Relaxed structures: Fm-3m Cu(111) on P63/mmc InSe(0001)

7 cells of Cu(111) on 3 of InSe(0001), with [2-31] along [1-100]; the film is strained by +4.4% and +4.4% in the plane and −2.9% along its normal. The learned potential PET-MAD placed the film on the substrate, for up to three pairs of terminations. DFT then relaxed up to 6 Å on each side of the interface, with the rest of the substrate held and the rest of the film rigid, and the same atoms of each slab alone.

The interface (Cu42In18Se18), relaxed in r2SCAN+rVV10:
78
Lattice="0 6.9726 0 -6.0385 -3.4863 0 0 0 48" pbc="T T F"
Se -6.032 -1.156 6.755
Se -2.006 -1.156 6.755
Se -4.019 2.33 6.755
In -4.02 -2.317 8.024
In -6.033 1.17 8.024
In -2.007 1.17 8.024
In -4.026 -2.324 10.822
In -2.013 1.162 10.822
In 0 4.648 10.822
Se -2.013 -1.162 12.09
Se -4.026 2.324 12.09
Se 0 2.324 12.09
Se -4.026 -2.324 15.219
Se -2.013 1.162 15.219
Se 0 4.648 15.219
In -2.013 -1.162 16.486
In -4.026 2.324 16.486
In 0 2.324 16.486
In -2.013 -1.162 19.277
In -4.026 2.324 19.277
In 0 2.324 19.277
Se -4.026 -2.324 20.545
Se -2.013 1.162 20.545
Se 0 4.648 20.545
Se -2.013 -1.162 23.674
Se -4.026 2.324 23.674
Se 0 2.324 23.674
In -4.029 -2.326 24.934
In -6.033 1.16 24.935
In -2.012 1.166 24.935
In -5.932 1.086 27.74
In -1.976 1.205 27.745
In -4.058 4.572 27.744
Se -1.977 5.776 28.944
Se -6.003 -1.198 29.241
Se -3.992 2.289 29.227
Cu -4.549 -1.681 31.434
Cu -3.675 0.812 31.432
Cu -1.075 1.298 31.43
Cu -5.404 2.786 31.43
Cu -2.812 3.301 31.44
Cu -0.235 3.778 31.432
Cu -1.963 5.783 31.364
Cu -5.976 -1.186 33.424
Cu -3.381 -0.693 33.37
Cu -0.805 -0.196 33.369
Cu -5.128 1.291 33.389
Cu -2.513 1.796 33.389
Cu -4.252 3.798 33.389
Cu -1.662 4.307 33.376
Cu -5.685 -2.69 35.373
Cu -4.804 -0.189 35.378
Cu -2.228 0.307 35.371
Cu -3.957 2.295 35.362
Cu -1.376 2.807 35.375
Cu -3.097 4.791 35.37
Cu -0.511 5.291 35.373
Cu -4.532 -1.681 37.357
Cu -3.669 0.81 37.357
Cu -1.081 1.308 37.357
Cu -5.395 2.802 37.357
Cu -2.807 3.3 37.357
Cu -0.219 3.798 37.357
Cu -1.944 5.79 37.357
Cu -5.965 -1.182 39.337
Cu -3.377 -0.684 39.337
Cu -0.789 -0.186 39.337
Cu -5.102 1.308 39.337
Cu -2.514 1.806 39.337
Cu -4.24 3.798 39.337
Cu -1.652 4.296 39.337
Cu -5.678 -2.676 41.297
Cu -4.816 -0.186 41.297
Cu -2.228 0.312 41.297
Cu -3.953 2.304 41.297
Cu -1.365 2.802 41.297
Cu -3.09 4.794 41.297
Cu -0.502 5.293 41.297

The strained slab of Fm-3m Cu(111) alone (Cu42), relaxed in r2SCAN+rVV10:
42
Lattice="0 6.9726 0 -6.0385 -3.4863 0 0 0 23.04" pbc="T T F"
Cu -4.519 -1.695 6.592
Cu -3.656 0.796 6.592
Cu -1.068 1.294 6.592
Cu -5.381 2.788 6.592
Cu -2.793 3.286 6.592
Cu -0.206 3.784 6.592
Cu -1.931 5.776 6.592
Cu -5.957 -1.196 8.552
Cu -3.369 -0.697 8.552
Cu -0.781 -0.199 8.552
Cu -5.094 1.295 8.552
Cu -2.507 1.793 8.552
Cu -4.232 3.785 8.552
Cu -1.644 4.283 8.552
Cu -5.67 -2.688 10.529
Cu -4.807 -0.198 10.529
Cu -2.219 0.3 10.529
Cu -3.945 2.292 10.529
Cu -1.357 2.79 10.529
Cu -3.082 4.782 10.529
Cu -0.494 5.28 10.529
Cu -4.521 -1.693 12.507
Cu -3.659 0.798 12.507
Cu -1.071 1.296 12.507
Cu -5.384 2.79 12.507
Cu -2.796 3.288 12.507
Cu -0.208 3.786 12.507
Cu -1.933 5.778 12.507
Cu -5.954 -1.194 14.487
Cu -3.366 -0.696 14.487
Cu -0.778 -0.198 14.487
Cu -5.092 1.296 14.487
Cu -2.504 1.794 14.487
Cu -4.229 3.786 14.487
Cu -1.641 4.284 14.487
Cu -5.668 -2.688 16.448
Cu -4.805 -0.198 16.448
Cu -2.217 0.3 16.448
Cu -3.942 2.292 16.448
Cu -1.355 2.79 16.448
Cu -3.08 4.782 16.448
Cu -0.492 5.281 16.448
